Relaxed structures: amorphous Fe55Co23Ni11Zr11

A learned potential made each cell by melting and quenching, and DFT then relaxed it at 0 K.

A cell of the glass, with its volume free (Co22Fe54Ni11Zr11), relaxed in r2SCAN:
98
Lattice="10.7813 0 0 0 10.7813 0 0 0 10.7813" pbc="T T T"
Co 6.772 9.804 0.217
Zr 7.635 5.101 0.476
Co 4.837 5.213 0.46
Co 0.258 0.529 0.555
Fe 9.44 2.863 0.731
Co 6.007 7.526 0.665
Fe 5.6 3.09 0.928
Fe 4.209 9.737 0.984
Co 10.603 4.828 1.147
Fe 8.249 8.159 1.069
Zr 8.683 0.199 1.531
Co 3.74 1.589 1.633
Fe 10.682 9.077 1.607
Fe 6.042 0.732 1.697
Ni 2.15 8.103 1.849
Zr 1.319 2.651 2.088
Fe 1.887 5.836 2.138
Fe 2.007 10.53 2.089
Fe 7.509 2.682 2.19
Fe 3.786 4.256 2.341
Fe 9.89 6.793 2.256
Fe 4.374 6.911 2.281
Fe 6.18 9.128 2.64
Co 6.035 4.798 2.928
Co 7.173 6.917 2.915
Fe 8.557 4.96 3.116
Fe 8.88 8.874 3.239
Fe 9.594 2.724 3.267
Co 4.427 0.272 3.412
Fe 5.379 2.416 3.401
Fe 10.616 0.393 3.522
Fe 3.608 8.959 3.474
Co 0.112 5.025 3.65
Fe 7.364 0.392 3.944
Ni 3.119 2.632 3.967
Zr 0.881 8.39 4.175
Co 2.096 0.565 4.255
Fe 2.362 4.863 4.438
Fe 7.324 3.33 4.456
Co 0.599 2.912 4.832
Zr 4.638 6.846 4.901
Fe 9.179 6.957 4.927
Fe 7.24 8.345 4.915
Ni 5.35 9.737 5.133
Ni 7.024 5.658 5.167
Co 4.877 3.96 5.258
Fe 9.415 9.822 5.267
Co 9.264 4.462 5.39
Fe 4.065 1.113 5.592
Ni 6.257 1.613 5.743
Fe 0.357 5.975 5.809
Zr 9.117 1.824 5.892
Fe 0.752 0.276 6.018
Fe 2.378 2.738 6.238
Ni 2.21 7.163 6.239
Fe 7.335 10.363 6.387
Zr 3.055 9.509 6.538
Fe 3.106 4.979 6.746
Fe 7.061 3.623 6.815
Co 0.227 8.795 6.818
Fe 5.522 5.404 7.129
Fe 0.219 4.075 7.159
Fe 6.158 8.138 7.161
Fe 8.622 8.402 7.191
Fe 4.659 2.852 7.482
Ni 5.251 10.778 7.462
Fe 9.533 10.723 7.566
Zr 8.237 5.745 7.694
Fe 0.43 1.841 7.937
Ni 3.96 7.181 7.873
Ni 2.973 1.138 7.959
Fe 7.167 1.602 8.05
Fe 10.538 6.844 8.105
Co 1.826 5.852 8.517
Fe 2.181 3.421 8.567
Co 1.693 8.16 8.58
Ni 1.078 10.508 8.575
Fe 8.937 3.212 8.722
Fe 7.46 10.154 8.822
Fe 3.998 4.914 9.028
Co 3.378 9.805 9.13
Fe 6.223 3.763 9.191
Fe 5.912 6.363 9.307
Fe 5.405 8.833 9.311
Co 10.551 4.795 9.478
Co 7.668 7.805 9.482
Fe 9.458 1.09 9.615
Zr 9.976 9.153 9.706
Zr 5.068 0.979 9.829
Fe 0.604 2.734 10.201
Fe 2.4 0.884 10.474
Fe 7.419 1.965 10.54
Co 9.465 6.647 10.455
Zr 3.453 7.295 10.498
Fe 3.495 3.074 10.602
Fe 0.864 6.957 10.672
Ni 1.664 9.387 10.712
Co 1.992 4.809 10.773

A cell of the glass, with its volume free (Co24Fe56Ni11Zr11), relaxed in r2SCAN:
102
Lattice="10.904 0 0 0 10.904 0 0 0 10.904" pbc="T T T"
Fe 2.89 9.345 0.225
Fe 7.006 5.497 0.33
Fe 0.308 8.218 0.327
Fe 4.569 0.723 0.51
Fe 7.149 0.082 0.572
Fe 9.349 9.887 0.769
Co 3.639 2.926 0.927
Zr 10.164 1.798 0.986
Fe 7.312 8.192 1.115
Fe 2.254 0.941 1.18
Zr 4.632 7.317 1.291
Co 1.36 3.376 1.582
Ni 2.852 5.248 1.662
Fe 8.992 6.135 1.701
Co 0.926 10.102 1.732
Fe 5.521 9.936 1.834
Co 5.183 4.432 1.897
Fe 0.605 6.118 2.13
Fe 7.753 3.678 2.154
Fe 2.059 7.842 2.229
Co 10.135 4.153 2.3
Ni 7.997 1.107 2.485
Fe 5.674 2.077 2.476
Fe 6.609 6.024 2.639
Co 10.365 8.351 2.642
Fe 3.316 9.784 2.638
Fe 7.933 9.614 2.987
Co 3.662 1.039 3.063
Fe 10.086 10.787 3.12
Fe 1.051 1.585 3.275
Co 3.467 3.327 3.328
Co 8.208 7.432 3.586
Fe 5.732 8.378 3.628
Fe 3.966 5.753 3.827
Fe 9.729 2.45 3.898
Fe 6.016 0.073 3.956
Co 8.259 4.799 4.119
Co 10.131 6.185 4.054
Fe 5.698 4.101 4.278
Zr 1.225 4.464 4.288
Co 3.427 7.989 4.283
Fe 1.342 9.886 4.303
Fe 7.33 2.421 4.366
Fe 1.123 7.426 4.481
Co 8.276 0.217 4.833
Fe 6.445 6.407 4.941
Ni 4.905 1.88 4.95
Fe 9.773 8.886 4.958
Fe 2.496 1.465 5.176
Fe 3.678 10.193 5.233
Fe 10.582 0.45 5.403
Fe 7.366 8.692 5.585
Fe 3.335 3.667 5.756
Fe 8.687 6.546 5.868
Co 0.59 2.486 5.979
Ni 9.926 4.443 5.951
Ni 2.685 6.142 6.086
Fe 4.885 8.07 6.138
Fe 9.028 2.347 6.258
Fe 5.844 10.427 6.256
Fe 7.247 4.35 6.357
Fe 4.907 5.449 6.402
Ni 6.801 1.597 6.489
Fe 0.136 6.586 6.522
Fe 2.376 8.404 6.617
Fe 0.04 8.878 7.015
Co 4.079 1.065 7.067
Fe 5.257 3.106 7.234
Fe 1.113 4.414 7.272
Fe 6.702 6.74 7.327
Zr 1.463 0.109 7.408
Zr 8.691 10.664 7.429
Co 2.414 2.554 7.837
Co 8.724 8.013 7.779
Fe 3.986 9.708 7.91
Co 6.371 8.946 8.02
Fe 3.55 4.626 8.135
Fe 7.769 2.666 8.409
Zr 8.913 5.351 8.357
Fe 1.792 6.327 8.419
Zr 10.484 2.473 8.684
Fe 6.144 4.778 8.744
Zr 4.237 7.198 8.803
Zr 5.935 0.514 8.91
Ni 10.731 7.238 8.947
Fe 1.751 8.804 9.04
Co 10.097 9.443 9.339
Ni 4.189 2.563 9.477
Co 3.125 0.305 9.551
Ni 6.617 7.197 9.737
Co 7.814 9.335 9.821
Co 8.648 0.917 9.851
Co 1.685 2.148 10.14
Fe 2.426 4.354 10.159
Fe 0.713 10.816 10.322
Ni 5.361 9.284 10.355
Ni 8.969 7.238 10.494
Fe 8.745 3.898 10.586
Fe 4.572 5.029 10.6
Zr 0.058 5.111 10.682
Zr 6.432 2.801 10.844
Co 2.156 6.84 10.783

A cell of the glass, with its volume free (Co22Fe54Ni11Zr11), relaxed in r2SCAN:
98
Lattice="10.7787 0 0 0 10.7787 0 0 0 10.7787" pbc="T T T"
Co 7.195 7.197 0.1
Fe 1.202 5.005 0.192
Fe 4.436 2.206 0.393
Co 9.03 8.961 0.421
Fe 6.863 9.837 0.587
Co 4.41 10.566 0.703
Fe 2.945 6.54 0.759
Fe 9.451 6.506 0.855
Co 10.703 10.694 0.949
Fe 5.311 5.293 0.961
Co 6.765 1.501 1.109
Zr 7.892 4.289 1.194
Fe 0.705 2.281 1.253
Co 9.191 1.988 1.365
Zr 5.014 8.053 1.448
Fe 2.154 9.06 1.671
Co 2.558 0.955 1.815
Zr 3.076 3.87 2.055
Co 1.042 6.688 2.105
Fe 10.572 4.468 2.179
Ni 10.465 8.654 2.262
Ni 5.789 3.438 2.417
Co 8.66 10.644 2.422
Fe 7.848 8.352 2.54
Co 6.885 6.244 2.712
Co 4.774 1.358 2.765
Fe 6.116 10.248 2.801
Co 4.72 5.578 3.349
Fe 9.693 6.595 3.287
Fe 3.133 7.302 3.298
Fe 3.586 9.873 3.311
Fe 7.277 1.646 3.506
Ni 1.288 2.769 3.515
Zr 0.717 0.142 3.552
Fe 9.678 2.602 3.587
Fe 7.707 4.267 3.769
Fe 5.563 7.921 4.026
Ni 1.259 8.42 4.265
Fe 3.136 1.479 4.389
Zr 1.302 5.461 4.402
Fe 9.573 9.101 4.389
Fe 7.977 7.24 4.85
Fe 7.341 9.69 4.821
Ni 2.997 3.808 4.926
Fe 9.142 0.639 4.96
Zr 5.341 3.124 5.13
Fe 5.074 10.513 5.097
Fe 9.443 4.963 5.209
Fe 6.589 5.497 5.37
Fe 4.143 6.114 5.531
Fe 3.536 8.55 5.475
Fe 10.355 7.247 5.641
Fe 8.246 2.991 5.74
Ni 6.936 1.11 5.908
Zr 0.345 2.626 5.966
Fe 2.488 10.662 6.079
Fe 5.975 7.885 6.309
Ni 0.099 10.02 6.377
Fe 1.928 7.16 6.457
Co 2.719 2.247 6.823
Co 4.788 1.164 6.895
Fe 8.708 8.762 6.88
Fe 0.309 5.358 7.022
Fe 2.757 4.74 7.133
Fe 8.53 6.142 7.187
Co 6.587 9.973 7.222
Fe 4.349 9.688 7.555
Zr 8.899 0.952 7.717
Co 6.866 2.965 7.742
Zr 5.491 5.136 7.803
Fe 3.98 7.364 7.793
Co 0.047 7.741 7.835
Co 9.23 3.755 7.902
Fe 1.115 0.817 8.081
Fe 1.949 9.16 8.073
Fe 4.159 2.851 8.525
Fe 6.744 7.402 8.458
Fe 1.137 3.684 8.601
Ni 3.359 0.573 8.861
Fe 2.058 6.35 8.886
Co 10.294 9.91 9.033
Fe 7.819 9.508 9.11
Ni 10.413 5.695 9.215
Zr 6.04 0.892 9.328
Fe 9.015 7.508 9.293
Co 7.891 5.208 9.461
Ni 5.513 8.989 9.58
Co 10.601 1.677 9.798
Ni 8.116 2.609 9.841
Co 4.798 6.606 9.898
Fe 3.484 4.569 9.984
Fe 3.295 8.679 10.036
Fe 5.966 3.668 10.072
Fe 2.254 2.42 10.235
Fe 8.67 0.433 10.52
Fe 10.032 3.825 10.466
Zr 0.693 8.027 10.506
Fe 1.826 10.699 10.467

A cell of the glass, with its volume free (Co24Fe56Ni11Zr11), relaxed in r2SCAN:
102
Lattice="10.8905 0 0 0 10.8905 0 0 0 10.8905" pbc="T T T"
Fe 2.605 8.86 0.04
Fe 1.228 1.861 0.338
Zr 9.958 3.52 0.314
Co 7.086 9.677 0.262
Co 5.425 5.953 0.474
Fe 2.111 4.096 0.832
Fe 3.178 0.251 0.872
Fe 5.025 8.345 0.901
Fe 0.79 10.258 0.855
Ni 7.791 2.617 1.172
Co 9.518 9.141 1.165
Co 0.832 7.956 1.356
Co 3.038 6.439 1.524
Zr 7.54 7.343 1.486
Ni 5.346 10.699 1.513
Fe 0.561 5.62 1.655
Fe 10.215 1.117 1.829
Fe 5.338 2.18 1.848
Fe 6.706 4.609 2.04
Co 9.018 5.095 2.007
Ni 3.019 2.447 2.118
Ni 4.299 4.531 2.211
Zr 7.92 0.22 2.594
Fe 1.579 0.591 2.634
Fe 0.55 3.102 2.588
Zr 3.205 8.941 2.641
Co 5.405 6.784 2.746
Fe 9.944 7.274 2.682
Fe 10.71 9.636 3.136
Fe 9.073 3.076 3.265
Fe 5.973 9.323 3.257
Co 3.865 0.52 3.403
Fe 2.068 4.59 3.516
Co 6.762 2.746 3.629
Fe 1.361 7.143 3.578
Fe 8.445 8.66 3.947
Fe 10.439 5.298 3.963
Co 10.699 1.089 4.065
Fe 8.071 6.069 4.088
Co 4.268 3.084 4.22
Fe 2.04 2.134 4.328
Co 5.977 4.908 4.352
Fe 5.904 0.796 4.566
Zr 3.741 6.264 4.691
Co 6.261 7.642 4.803
Zr 1.67 9.982 4.968
Fe 8.766 1.425 5.183
Fe 0.016 3.408 5.16
Fe 10.581 7.762 5.173
Fe 4.593 9.363 5.329
Fe 7.805 3.804 5.495
Co 9.778 10.094 5.478
Fe 3.651 1.018 5.648
Fe 7.324 9.997 5.648
Ni 1.147 5.67 5.688
Co 8.491 7.621 6.106
Fe 2.715 3.631 6.171
Fe 5.435 2.732 6.27
Co 9.359 5.351 6.33
Fe 2.153 7.735 6.299
Fe 6.735 6.027 6.466
Co 4.698 4.985 6.643
Zr 0.844 1.43 6.711
Fe 5.473 0.026 7.01
Fe 7.367 1.504 7.023
Fe 9.366 2.933 7.121
Fe 3.123 10.035 7.174
Fe 4.445 7.525 7.277
Co 0.583 4.168 7.412
Ni 0.537 9.54 7.354
Fe 6.625 8.49 7.462
Ni 9.451 0.557 7.696
Fe 9.122 9.134 7.741
Fe 3.653 1.465 7.93
Co 7.117 4.031 7.869
Fe 2.715 5.695 7.963
Zr 10.866 6.889 7.973
Co 4.455 3.63 8.44
Ni 8.096 6.553 8.38
Fe 2.323 8.31 8.607
Ni 5.853 1.792 8.751
Fe 9.393 4.639 8.789
Fe 7.248 10.485 8.765
Fe 2.13 3.029 8.899
Fe 5.67 5.677 8.892
Co 10.692 2.375 9.036
Zr 1.652 0.101 9.303
Fe 8.078 2.508 9.41
Zr 4.692 10.059 9.572
Fe 0.8 4.754 9.71
Co 4.037 7.232 9.84
Fe 6.408 7.765 9.788
Co 8.681 8.384 9.894
Fe 0.14 8.72 9.973
Fe 3.673 4.859 10.247
Zr 9.359 0.295 10.355
Fe 1.727 6.688 10.398
Fe 3.86 2.187 10.496
Ni 5.927 3.551 10.541
Co 7.742 5.097 10.551
Fe 9.893 6.454 10.746
Ni 6.571 1.065 10.807
